Relaxed structures from a DFT study of an O vacancy near the interface of amorphous HfO2 on amorphous InGa3Zn2O8

They can include metastable forms and reference structures, such as a clean host or a free molecule. Learned potentials proposed many of the starting structures, and made any amorphous part.

A periodic cell (Ga60Hf80In20O319Zn40, charge +2), relaxed in HSE06:
519
Lattice="11 11 0 -11 11 0 0 0 25.96" pbc="T T T"
O -4.725 8.361 0.014
O 6.105 8.408 0.02
O -2.819 12.378 0.055
Ga 0.889 15.832 0.117
O 0.531 1.579 0.493
O 0.542 12.349 0.5
Ga -9.178 9.437 0.556
Ga 1.776 9.53 0.58
Ga 1.009 4.325 0.671
O -6.437 10.96 0.665
O 4.275 11.002 0.698
O 4.54 16.738 0.738
O 0.711 6.133 0.811
O 4.22 5.845 0.924
O -7.571 8.47 0.852
O 0.209 8.535 0.921
O -0.692 16.898 0.897
O 0.381 19.269 0.859
In -1.499 2.417 0.99
O 3.315 8.508 0.952
Zn -6.144 12.9 1.008
Zn 4.737 12.904 1.002
In -1.266 13.498 1.135
O -3.052 9.743 1.263
O 7.691 9.878 1.292
O 1.826 16.547 1.599
Zn -3.843 7.888 1.728
Zn -3.603 11.622 1.685
Zn 7.223 11.754 1.683
O -3.878 16.908 1.694
O -3.761 5.845 1.797
Zn 7.021 7.967 1.752
In -1.225 20.769 1.791
In -1.077 9.915 1.891
Ga -6.432 9.716 2.034
O -9.847 10.464 1.962
Ga 4.482 9.798 2.109
O 1.197 10.491 2.079
Ga -9.531 12.372 2.133
O 6.21 13.63 2.134
Zn 5.687 15.566 2.078
Zn -5.465 15.759 2.058
Ga 1.403 12.389 2.211
O -7.735 12.86 2.245
O 3.16 13.077 2.241
O -5.039 13.866 2.249
Ga 0.493 17.795 2.204
O 1.078 3.394 2.349
Ga 0.209 7.103 2.331
O -1.72 7.505 2.434
O 9.35 11.836 2.417
In 3.474 17.771 2.402
O -2.014 18.754 2.374
O -1.663 11.887 2.527
O 0.582 14.099 2.451
O -2.145 14.808 2.514
O -2.127 3.648 2.598
In 3.396 6.88 2.603
Ga -2.153 16.693 2.557
Zn 2.607 14.906 2.713
Ga -2.185 5.488 2.833
O -5.73 8.052 2.81
O 5.192 8.119 2.896
O -5.042 11.033 2.949
O 5.795 11.073 2.998
O 1.735 18.853 3.069
O 1.628 7.871 3.163
O -0.331 5.647 3.365
O 4.23 15.951 3.372
Zn 3.124 3.358 3.479
O 4.178 5.022 3.532
O -7.542 10.068 3.488
Zn -3.602 14.071 3.494
O -0.422 16.853 3.527
O 3.423 10.158 3.594
Ga -9.436 9.637 3.669
Zn 4.062 12.046 3.747
Zn 7.492 13.782 3.655
Ga 1.586 9.748 3.807
Zn -6.789 11.841 3.75
Ga 0.165 15.153 3.937
O -0.666 20.657 3.916
Ga 0.415 4.122 3.959
O -0.745 9.661 3.995
O -9.821 11.925 4.029
O 1.172 11.812 4.17
O -2.843 17.083 4.333
In 10.102 11.804 4.45
O -2.674 6.03 4.531
Ga -4.177 10.637 4.509
Ga 6.763 10.679 4.49
In -1.93 18.978 4.496
In -1.962 8.014 4.582
In -0.906 11.867 4.57
O 1.902 15.378 4.574
Ga -5.608 7.874 4.685
O -3.913 8.854 4.672
O 7.11 8.917 4.714
Ga 5.454 7.956 4.751
O 1.991 4.355 4.87
O 3.429 7.075 4.918
O 8.042 12.018 4.911
O 3.495 17.966 4.851
O -0.603 2.991 4.989
O -2.924 11.89 5.051
O -7.33 13.079 5.112
O -0.755 14.03 5.058
O -4.367 14.578 5.138
O 6.591 14.595 5.107
Ga 3.485 16.114 5.164
Ga 3.548 5.285 5.345
O 3.687 12.99 5.32
O 1.634 20.355 5.527
O 1.584 9.363 5.63
Ga -3.809 16.227 5.59
Ga -3.808 5.187 5.665
O 5.808 6.441 5.714
O -5.104 6.458 5.711
O -5.205 11.293 5.897
O 5.899 11.295 5.982
In -9.105 12.298 5.998
In 1.915 12.303 6.096
Ga 2.768 19.075 6.112
Ga 2.786 8.173 6.228
Zn -5.938 13.942 6.169
Zn 5.061 13.937 6.215
O -6.42 8.721 6.33
O 4.617 8.756 6.395
O -1.238 18.931 6.435
O -0.179 0.35 6.502
O -1.24 7.939 6.504
O -0.184 11.382 6.627
Zn 0.038 20.352 6.66
Ga -0.519 3.431 6.779
Zn 0.006 9.381 6.771
Ga -3.585 12.122 6.793
Ga 7.487 12.165 6.766
Ga -0.569 14.457 6.828
O 4.085 15.582 6.833
O 4.138 4.564 6.925
Ga -6.258 10.402 7.096
Ga 4.783 10.452 7.144
O 1.048 2.624 7.349
O -0.437 5.172 7.284
O -7.967 11.069 7.342
O 1.048 13.722 7.339
O -3.09 16.246 7.306
O -0.482 16.208 7.282
O -3.05 5.21 7.353
Zn -5.336 7.276 7.413
Zn 5.688 7.254 7.446
O 3.047 11.017 7.412
O -1.893 2.357 7.529
O -4.71 13.34 7.577
O -1.924 13.39 7.598
O 6.344 13.362 7.587
Ga -1.883 17.67 7.623
Ga -1.862 6.637 7.652
O 2.089 7.449 7.746
O 2.046 18.471 7.679
O -2.698 10.805 7.809
O 8.339 10.797 7.75
O -3.584 7.685 8.204
O 7.436 7.713 8.181
Ga -1.118 11.729 8.225
Ga 9.948 11.671 8.171
Zn 0.942 5.922 8.297
Zn 0.922 16.936 8.267
O -5.198 10.446 8.56
O 5.824 10.465 8.629
O 0.417 20.851 8.633
In -3.288 3.62 8.722
O 0.458 9.8 8.701
In -3.333 14.646 8.695
Ga 7.473 9.461 8.84
Ga 4.209 15.699 8.777
Ga 4.216 4.686 8.855
O -6.451 6.689 8.881
O 4.574 6.689 8.924
Ga -3.545 9.44 8.852
Ga -8.787 10.385 8.872
Ga 2.23 10.366 8.944
Zn 1.789 2.672 9.049
Zn 1.777 13.705 9.046
O 3.773 13.901 9.137
O -0.777 6.902 9.232
Zn -5.528 12.544 9.2
Zn 5.491 12.586 9.205
O -7.219 13.88 9.181
O -0.791 17.939 9.212
Ga 2.857 18.426 9.424
Ga 2.881 7.417 9.489
O -7.521 9.217 9.517
O 2.401 5.476 9.612
O 3.489 9.207 9.61
O -4.987 15.655 9.632
O 6.006 15.654 9.56
O 2.368 16.495 9.577
Ga -0.259 8.704 10.038
O -9.031 11.791 9.978
O 1.954 11.818 9.984
O 9.931 12.021 10.006
Ga -0.263 19.727 9.999
O -2.043 9.335 10.118
O 8.957 9.367 10.106
O -1.094 12.021 10.052
O -3.823 13.079 10.089
O 7.203 13.071 10.108
In -4.675 6.651 10.184
In 6.314 6.667 10.24
O -2.136 15.187 10.444
O -2.121 4.17 10.469
O 6.437 8.848 10.465
O -4.581 8.854 10.453
O 1.366 7.832 10.622
O 1.366 18.874 10.582
Ga -1.434 5.877 10.701
Ga -6.147 9.888 10.683
Ga 4.899 9.924 10.695
Ga -1.436 16.889 10.671
O 1.139 3.162 10.783
O -6.16 11.702 10.786
O 4.838 11.742 10.782
O 1.112 14.185 10.772
Ga 8.345 11.947 11.007
Ga -2.699 11.963 11.017
O -2.85 6.876 11.147
Zn -10.505 11.454 11.135
Zn 0.49 11.464 11.148
O -2.841 17.891 11.147
In -7.667 13.003 11.225
In 3.321 13.022 11.214
Ga 1.857 4.822 11.422
Ga 1.841 15.843 11.4
Zn -3.748 14.504 11.576
Zn 7.284 14.477 11.609
O 3.545 4.027 11.706
O -0.013 5.333 11.704
Ga -3.052 8.828 11.658
Ga 7.965 8.834 11.661
O 3.529 15.043 11.674
O -0.029 16.353 11.695
O 0.097 9.604 11.845
O 0.08 20.601 11.832
O -5.894 6.669 11.863
O 5.073 6.687 11.902
In -0.713 14.158 12.043
In -0.686 3.142 12.054
O -3.32 10.702 12.191
O 7.712 10.7 12.195
O -6.506 9.345 12.373
O 4.568 9.418 12.405
Ga 1.145 8.033 12.503
O -2.631 13.116 12.501
O 8.407 13.095 12.506
Ga 4.739 16.056 12.519
Ga 1.139 19.042 12.482
Ga 4.735 5.061 12.552
O 0.019 1.276 12.829
O 2.111 6.308 12.831
O 0 12.303 12.833
O 2.103 17.33 12.807
O -8.16 11.948 12.932
O 2.82 11.964 12.922
O -4.768 15.12 13
O 6.215 15.095 12.988
Zn -5.302 8.055 13.179
Zn 5.711 8.082 13.199
O -3.4 8.258 13.339
O 7.614 8.258 13.345
O 1.279 14.739 13.35
O 1.273 3.711 13.37
O -0.399 7.41 13.413
O -0.399 18.423 13.416
Zn -0.614 10.417 13.458
Zn 10.378 10.402 13.463
Zn -7.552 10.205 13.628
Zn 3.45 10.232 13.625
O -1.297 4.203 13.805
O -1.293 15.203 13.816
Hf 0.25 5.519 13.883
Hf 0.245 16.53 13.877
O 2.128 8.613 14.041
O 2.112 19.612 14.046
Hf 1.592 1.933 14.114
Hf -3.584 11.797 14.082
Hf 7.428 11.791 14.092
Hf 1.585 12.965 14.103
O 4.292 5.226 14.39
O 4.283 16.236 14.356
Zn -2.072 7.491 14.504
Zn -2.069 18.488 14.515
Hf 3.187 6.915 14.706
O -2.084 10.669 14.713
O 8.917 10.655 14.737
O -5.259 13.007 14.716
O 5.746 13.005 14.714
Hf 3.177 17.921 14.696
O -6.078 7.927 14.952
O 4.93 7.921 14.963
O -10.508 10.711 15.066
O 0.505 10.74 15.058
Hf -5.28 14.991 15.061
Hf 5.693 14.991 15.053
O -4.881 10.596 15.263
O 6.127 10.599 15.265
O -2.512 13.12 15.327
O 8.509 13.107 15.342
O 1.66 5.679 15.373
O 1.656 16.691 15.366
O -7.721 10.577 15.524
O 3.277 10.586 15.524
O -7.927 13.449 15.493
O 3.06 13.459 15.498
O -3.709 5.026 15.606
O -0.931 5.932 15.62
O -3.69 16.028 15.625
O -0.927 16.93 15.626
O 0.471 2.08 15.8
Hf -1.891 4.081 15.797
O 0.446 13.136 15.776
Hf -1.875 15.076 15.813
O -3.044 7.884 16.123
Hf 1.569 9.431 16.143
Hf -1.056 11.821 16.094
Hf 9.946 11.799 16.126
Hf -6.397 11.956 16.105
Hf 4.605 11.962 16.109
O -3.041 18.866 16.14
Hf -9.431 9.429 16.16
Hf -4.838 8.828 16.409
Hf 6.168 8.834 16.411
O 2.728 7.675 16.584
O 2.727 18.674 16.593
O -0.003 8.079 16.707
O -0.001 19.076 16.722
O -0.052 4.06 17.022
O 5.388 14.901 17.035
Hf 0.663 6.168 17.076
O -5.597 14.92 17.052
O -0.049 15.082 17.054
Hf 0.668 17.165 17.084
Hf 1.842 2.949 17.152
Hf 1.832 13.946 17.163
O -5.512 7.141 17.538
O 10.081 10.342 17.532
O -0.932 10.356 17.492
O 5.493 7.159 17.553
O -5.058 12.16 17.615
O 5.943 12.182 17.611
O -2.559 4.208 17.711
Hf -1.875 8.454 17.722
O -2.556 15.249 17.738
Hf -1.874 19.452 17.731
Hf -4.157 5.564 17.798
Hf -4.155 16.584 17.814
O -1.472 1.77 17.919
O -3.531 9.641 17.9
O 7.47 9.647 17.894
O -6.065 9.662 17.913
O 4.921 9.693 17.88
O -8.891 10.104 17.899
O 2.098 10.062 17.898
O -7.51 12.82 17.88
O -1.471 12.819 17.866
O 3.482 12.816 17.881
O 2.164 4.773 18.016
O 2.165 15.787 18.015
Hf -7.298 8.021 18.421
Hf 3.694 8.042 18.419
O 1.054 1.815 18.62
O -2.75 6.783 18.643
O 1.036 12.746 18.583
O -2.765 17.809 18.688
Hf -5.724 13.789 18.792
Hf 5.266 13.803 18.81
Hf -0.928 3.578 18.89
O -0.24 5.676 18.903
O 1.659 7.438 18.941
Hf -0.944 14.623 18.91
O -0.248 16.717 18.933
O 1.657 18.456 18.965
Hf -4.61 10.87 19.194
Hf 6.359 10.889 19.177
Hf -0.941 11.405 19.23
Hf 10.018 11.357 19.298
Hf -8.375 11.485 19.322
Hf 2.651 11.451 19.311
O -4.899 15.701 19.447
O 6.043 15.727 19.411
O -0.882 8.352 19.517
O -0.87 19.372 19.533
O 3.849 6.421 19.66
O 3.826 17.409 19.667
O -4.104 13.036 19.811
O 6.895 13.064 19.811
Hf 1.772 5.562 19.904
Hf 1.767 16.564 19.921
O 3.256 9.387 20.049
O -6.402 11.883 19.986
O 4.608 11.901 19.982
O -7.749 9.36 20.07
O -2.636 10.735 20.099
O 8.287 10.752 20.111
O -2.153 4.454 20.23
O -10.257 10.723 20.186
O 0.729 10.736 20.189
O -2.131 15.502 20.311
O 0.687 3.879 20.443
Hf -1.547 6.423 20.424
Hf 0.951 8.704 20.439
O -1.151 13.05 20.448
O -6.826 14.393 20.403
O 4.133 14.403 20.414
O 0.726 14.851 20.352
O -1.142 2.017 20.51
Hf -1.56 17.483 20.463
Hf 0.975 19.708 20.457
O -4.866 9.668 20.902
O 6.05 9.65 20.853
Hf 4.739 5.28 21.146
O 2.347 12.518 21.138
O 0.412 6.735 21.227
O -8.673 12.559 21.189
Hf 4.726 16.271 21.153
O -2.981 7.582 21.282
Hf -3.416 14.228 21.268
Hf 7.637 14.202 21.293
O 0.403 17.768 21.279
O -3.042 18.589 21.332
Hf 0.552 13.216 21.527
Hf 0.534 2.267 21.609
O 2.677 5.515 21.705
Hf -2.913 9.532 21.746
O 2.647 16.571 21.749
Hf -6.644 8.985 21.837
Hf 7.941 9.548 21.754
Hf 4.305 8.983 21.867
O -0.733 9.264 21.923
Hf -6.766 12.936 21.936
O -0.9 20.349 21.876
O -4.404 4.822 21.959
O -5.725 7.116 22.025
O 2.27 8.387 22.04
Hf 4.194 12.958 21.968
O -4.386 15.869 22.016
O 5.219 7.108 22.079
O 2.277 19.416 22.122
O -1.964 5.598 22.454
O -6.709 10.898 22.5
O 4.238 10.9 22.521
O -4.774 13.134 22.518
O 6.203 13.088 22.486
O -1.882 16.723 22.561
Hf -3.76 6.552 22.918
O -2.292 13.753 22.9
O -6.786 14.906 22.859
O 4.231 14.928 22.877
O -2.313 2.763 22.969
Hf 1.666 6.694 23.011
Hf -3.829 17.629 22.99
O 0.523 14.375 23.144
Hf 1.642 17.758 23.054
O 0.463 0.727 23.234
O 0.354 11.88 23.24
O 0.462 3.194 23.397
O 7.004 8.68 23.438
O -2.353 10.696 23.38
O 8.502 10.715 23.412
O -3.816 8.575 23.451
Hf -0.543 21.08 23.62
Hf -0.338 10.036 23.652
Hf -1.273 15.277 23.794
Hf -1.333 4.363 23.953
O -6.756 8.897 24.022
O -7.659 12.682 23.991
O 3.167 12.687 23.972
O 0.402 19.276 24.015
O 0.213 5.778 24.093
O 0.689 8.26 24.117
O 4.081 8.878 24.056
O 3.091 6.21 24.387
Hf 7.063 13.149 24.358
Hf -3.857 13.183 24.392
O 3.111 17.307 24.403
O -5.149 5.921 24.494
Hf 3.945 10.853 24.548
O 0.299 16.795 24.462
O 5.7 5.881 24.624
Hf -6.843 10.846 24.551
O -4.778 11.248 24.626
Hf 1.458 1.818 24.68
Hf 4.099 4.372 24.708
O 6.029 11.262 24.697
Hf 1.269 13.024 24.705
Hf 4.121 15.411 24.746
O -2.635 17.791 24.798
O -2.296 6.407 24.855
Hf -3.424 9.758 25.037
O 1.903 10.558 25.043
O -2.927 14.964 24.971
O -3.065 3.853 25.052
O -1.463 9.144 25.142
Hf 7.404 9.847 25.11
O -8.887 10.665 25.18
Hf -0.505 7.235 25.328
Hf -6.357 7.393 25.321
Hf 4.472 7.407 25.403
O 5.372 13.946 25.387
O -5.53 13.975 25.369
Hf -0.824 18.359 25.357
O -1.499 20.402 25.413
O -0.314 14.483 25.521
O 2.324 14.742 25.463
O 2.35 3.604 25.583
Zn -3.737 16.464 25.81
O -0.621 3.93 25.886
Zn -3.719 5.455 25.854
O 8.133 12.216 25.875
